Relaxed crystal structures

Rb2Tl2PbO6 (C2/m), relaxed in r2SCAN:
{"group": "C2/m", "cell": {"a": 5.925, "b": 10.165, "c": 6.909, "beta": 107.42}, "sites": [["Rb", "4g", 0, 0.1703, 0], ["Tl", "4h", 0, 0.3345, 0.5], ["Pb", "2c", 0, 0, 0.5], ["O", "4i", 0.2588, 0, 0.3266], ["O", "8j", 0.2186, 0.1624, 0.6754]]}

RbTlO2 (R-3m), relaxed in r2SCAN:
{"group": "R-3m", "cell": {"a": 3.487, "c": 19.202}, "sites": [["Rb", "3a", 0, 0, 0], ["Tl", "3b", 0, 0, 0.5], ["O", "6c", 0, 0, 0.2281]]}

Rb2PbO3 (Cmc21), relaxed in r2SCAN:
{"group": "Cmc2_1", "cell": {"a": 10.939, "b": 7.419, "c": 6.053}, "sites": [["Rb", "8b", 0.3379, 0.1432, 0.25], ["Pb", "4a", 0, 0.0931, 0.276], ["O", "4a", 0, 0.361, 0.3478], ["O", "8b", 0.1297, 0.0213, 1.016]]}

RbTlO2 (I-42d), relaxed in r2SCAN:
{"group": "I-42d", "cell": {"a": 6.397, "c": 7.857}, "sites": [["Tl", "4a", 0, 0, 0], ["Rb", "4b", 0, 0, 0.5], ["O", "8d", 0.167, 0.25, 0.125]]}

Rb2PbO3 (C2/m), relaxed in r2SCAN:
{"group": "C2/m", "cell": {"a": 6.169, "b": 10.68, "c": 6.919, "beta": 107.97}, "sites": [["Rb", "4g", 0, 0.1546, 0], ["Rb", "2b", 0, 0.5, 0], ["Rb", "2c", 0, 0, 0.5], ["Pb", "4h", 0, 0.333, 0.5], ["O", "4i", 0.3314, 0, 0.3123], ["O", "8j", 0.2657, 0.1992, 0.691]]}

Rb3TlO3 (C2/m), relaxed in r2SCAN:
{"group": "C2/m", "cell": {"a": 7.783, "b": 11.946, "c": 6.966, "beta": 100.18}, "sites": [["Rb", "4g", 0, 0.2524, 0], ["Rb", "4h", 0, 0.1889, 0.5], ["Rb", "4i", 0.6334, 0, 0.3544], ["Tl", "4i", 0.1907, 0, 0.1429], ["O", "4i", 0.0913, 0, 0.8236], ["O", "8j", 0.3114, 0.1473, 0.2737]]}
